Relaxed structures from a DFT study of an O vacancy near the interface of HfO2/SiO2 on Si0.75Ge0.25(001) strained to Si

They can include metastable forms and reference structures, such as a clean host or a free molecule. Learned potentials proposed many of the starting structures, and made any amorphous part.

A reaction's end (Ge22H7Hf33NO129Si100), relaxed in HSE06:
292
Lattice="10.8885 0 0 0 10.8885 0 1.0626 -0.3853 38.1647" pbc="T T T"
O 2.813 2.755 0.101
O 8.279 8.134 0.148
Si 4.02 3.845 0.239
Si 9.451 9.258 0.214
Si 1.569 1.734 0.338
Si 1.967 7.052 0.3
Si 4.029 9.385 0.289
Si 7.176 6.976 0.408
Si 7.468 1.791 0.504
Si 9.098 3.557 0.505
Si 0.209 8.122 1.511
Ge 2.79 0.046 1.558
Si 8.48 0.037 1.641
Si 5.64 2.757 1.622
Si 3.035 5.496 1.64
Ge 5.547 8.168 1.631
Ge 8.262 5.38 1.745
Ge 10.917 2.739 1.767
Si 4.254 1.366 2.948
Ge 1.514 4.205 2.993
Si 9.767 6.78 2.969
Si 1.476 9.51 2.977
Ge 6.976 9.606 2.968
Si 6.87 4.08 3.14
Si 4.294 6.794 3.113
Si 9.725 1.28 3.178
Ge 8.353 8.15 4.347
Si 5.567 0.029 4.372
Ge 2.883 2.727 4.354
Si 8.301 2.701 4.423
Si 0.154 5.494 4.434
Si 2.867 8.187 4.367
Si 5.602 5.458 4.515
Si 0.211 10.829 4.473
Si 6.926 1.357 5.745
Si 1.516 6.844 5.748
Si 1.537 1.36 5.799
Si 4.205 4.096 5.782
Si 9.683 4.085 5.773
Si 6.987 6.821 5.819
Si 4.236 9.538 5.761
Si 9.69 9.509 5.773
Ge 8.299 -0.008 7.129
Ge 5.56 2.706 7.134
Si 2.915 0.032 7.152
Si 11.041 2.721 7.151
Ge 2.845 5.468 7.155
Si 8.359 5.468 7.157
Ge 11.018 8.135 7.165
Si 5.593 8.177 7.158
Si 9.675 1.365 8.515
Si 1.479 4.094 8.542
Ge 6.939 4.125 8.52
Si 4.238 6.816 8.542
Si 6.952 9.51 8.543
Ge 1.516 9.564 8.531
Si 4.238 1.356 8.572
Si 9.671 6.784 8.592
Si 5.628 -0.004 9.903
Si 10.972 -0.009 9.891
Ge 8.3 2.712 9.926
Si 2.885 2.776 9.879
Si 5.561 5.465 9.92
Si 8.307 8.167 9.929
Si 11.034 5.435 9.951
Ge 2.876 8.163 9.966
Si 1.484 1.384 11.109
Si 6.943 1.325 11.33
Si 4.234 4.11 11.322
Si 9.641 4.108 11.29
Si 6.922 6.811 11.261
Si 4.312 9.544 11.277
Si 9.645 9.527 11.335
Si 1.456 6.808 11.356
Ge 2.863 0.069 12.48
Ge 11.008 2.651 12.539
Si 8.301 0 12.73
Si 5.568 2.673 12.672
Si 2.912 5.536 12.681
Ge 8.246 5.462 12.692
Si 10.951 8.147 12.747
Ge 5.655 8.189 12.73
Ge 1.469 4.115 13.878
Si 1.587 9.545 13.879
Si 4.181 1.335 14.011
Si 9.747 1.275 14.055
Si 6.918 3.968 14.069
Si 4.21 6.89 14.147
Si 9.494 6.882 14.184
Ge 7.006 9.587 14.278
Si 2.574 2.53 15.194
Si 10.779 5.243 15.204
Si 0.541 0.151 15.314
Si 8.663 2.914 15.287
Si 5.793 5.619 15.298
H 7.09 6.419 15.338
Si 3.265 8.756 15.315
Si 5.003 10.444 15.305
O 1.517 1.399 15.719
O 9.714 4.091 15.755
Si 8.066 8.046 15.869
H 0.684 5.811 16.313
O 3.079 3.294 16.538
O 8.153 2.165 16.648
H 5.232 0 16.711
O 11.252 10.242 16.745
N 6.576 8.106 16.816
O 2.54 8.653 16.813
O 5.333 5.425 16.857
O 9.185 8.1 17.097
H 6.536 8.982 17.33
H 6.425 7.36 17.483
Si 1.372 9.373 17.694
Si 2.638 3.399 18.087
O 6.507 3.494 18.111
Si 7.909 2.686 18.156
O 1.117 3.984 18.217
O 10.122 5.919 18.218
Si 5.391 4.642 18.258
Si 9.945 7.517 18.395
O 11.381 8.254 18.467
O 9.272 3.467 18.604
O 3.875 4.267 18.711
O 2.745 1.949 18.763
Si 10.555 4.471 18.811
O 2.083 10.301 18.813
O 7.555 1.46 19.12
O 6.008 5.573 19.435
Si 2.139 0.78 19.676
O 9.112 7.766 19.798
O 0.621 1.252 20.043
O 6.726 10.049 20.131
Si 7.6 0.517 20.415
O 10.764 4.654 20.39
O 9.192 0.226 20.623
O 2.993 0.594 21.027
Si 6.42 5.18 20.959
Si 10.456 1.012 21.217
O 7.855 4.518 21.246
Si 9.244 7.978 21.4
Hf 6.035 8.788 21.468
O 5.3 4.164 21.576
O 6.41 6.649 21.661
O 7.125 1.181 21.798
O 3.273 5.76 21.832
O 10.381 8.945 21.83
Hf 9.745 4.441 21.996
O 4.189 8.222 22.03
O 10.075 2.388 22.063
O 9.354 6.554 22.227
O 7.888 8.537 22.206
O 2.884 3.147 22.335
O 1.593 7.708 22.319
Si 3.916 4.371 22.352
O 11.129 0.277 22.495
Si 3.052 7.191 22.533
O 5.455 10.25 22.743
Hf 3.173 1.036 22.94
O 11.308 4.795 23.316
Hf 0.746 9.236 23.312
O 2.648 9.956 23.449
Hf 7.613 6.624 23.487
Hf 6.618 0.84 23.689
O 4.929 1.929 23.735
O 1.628 1.821 23.897
O 3.876 4.6 24.007
O 6.502 5.001 23.985
Hf 10.478 1.54 24.109
O 8.886 4.857 24.11
O 8.443 1.98 24.166
O 3.387 7.212 24.206
O 5.916 7.603 24.202
Hf 1.881 3.829 24.343
Hf 4.482 9.193 24.297
O 11.498 7.821 24.834
Hf 10.458 6.026 24.895
O 8.761 7.43 24.944
O 10.673 10.608 24.894
O 6.258 10.15 25.058
O 3.75 0.327 25.239
Hf 7.531 3.601 25.179
Hf 5.075 5.914 25.15
O 11.035 3.059 25.422
O 1.408 5.478 25.621
O 6.608 1.671 25.691
Hf 4.57 2.182 25.874
O 2.749 3.004 26.058
O 5.617 4.003 26.092
Hf 2.19 7.31 26.179
O 3.741 8.77 26.194
O 6.727 6.263 26.489
O 3.787 6.018 26.67
O 8.642 9.757 26.683
O 9.816 5.987 26.768
Hf 6.861 -0.253 26.921
Hf 8.332 7.571 26.944
O 1.488 0.766 27.017
O 1.312 9.115 27.038
Hf 10.559 10.422 26.952
O 8.014 3.747 27.075
Hf 3.05 10.465 27.08
O 9.957 1.448 27.207
Hf 0.963 2.703 27.322
O 4.723 0.894 27.515
O 6.534 8.817 27.725
Hf 6.537 4.91 28.057
O 1.975 6.893 28.231
O 10.004 7.921 28.183
O 7.289 1.13 28.348
O 10.413 3.904 28.364
Hf 8.9 2.489 28.545
O 2.265 3.773 28.482
O 4.933 3.673 28.624
Hf 3.407 5.454 28.655
O 8.051 6.165 28.704
Hf 9.982 5.846 28.911
O 5.243 6.387 29.007
O 2.796 9.711 29.042
O 10.646 10.317 29.028
Hf 0.857 8.499 29.141
Hf 5.619 1.874 29.363
O 0.938 1.856 29.516
O 7.318 3.453 29.57
Hf 5.787 8.325 29.551
O 5.43 10.479 29.813
O 3.751 1.502 30.056
O 11.091 6.922 30.273
O 9.288 1.861 30.432
Hf 2.371 2.957 30.364
O 2.915 5.092 30.535
O 7.396 8.199 30.533
Hf 10.91 0.472 30.744
Hf 3.638 10.362 30.689
O 9.557 4.64 30.91
O 0.91 9.345 31.047
O 4.434 8.475 31.059
O 5.867 2.488 31.405
Hf 7.944 3.228 31.561
O 1.961 0.834 31.756
O 1.075 3.675 31.82
Si 10.595 4.483 32.126
Si 7.727 8.39 32.099
O 3.518 3.371 32.222
O 7.083 4.909 32.239
Hf 11.173 7.851 32.306
O 9.893 0.082 32.436
O 2.41 7.202 32.418
O 9.184 7.825 32.356
O 7.482 9.934 32.478
Hf 2.529 5.175 32.615
Si 4.84 2.586 32.672
O 7.825 1.688 32.787
O 11.253 5.797 32.776
O 6.519 7.574 32.912
O 3.225 9.827 32.86
O 4.263 1.103 33.032
Si 8.424 0.23 33.083
Si 2.754 0.46 33.148
O 4.74 5.939 33.096
Hf 4.067 7.94 33.124
O 9.778 3.572 33.228
Si 6.387 5.925 33.245
O 5.429 3.298 34.013
O 11.186 8.702 34.098
O 1.921 0.769 34.456
O 2.45 5.185 34.574
O 8.268 0.048 34.705
O 7.189 5.824 34.66
Si 9.982 3.412 34.89
O 3.428 7.589 34.977
O 11.507 2.865 35.23
O 8.793 2.478 35.416
O 9.627 4.886 35.432
O 9.263 7.438 35.405
O 3.483 2.507 35.489
Si 5.106 2.767 35.537
Si 10.756 8.116 35.528
Si 1.95 1.934 35.592
Si 8.485 6.038 35.623
Si 2.446 6.431 35.598
Si 7.803 1.219 35.712
O 6.193 1.544 35.654
O 11.83 6.963 35.874
O 5.429 3.748 36.799
O 10.801 9.178 36.785
O 1.85 1.235 37.045
O 2.835 5.853 37.068
O 7.857 5.968 37.115
O 8.103 0.761 37.219
H 5.741 9.575 37.247
H 10.648 3.6 37.346
O 3.967 7.914 37.986
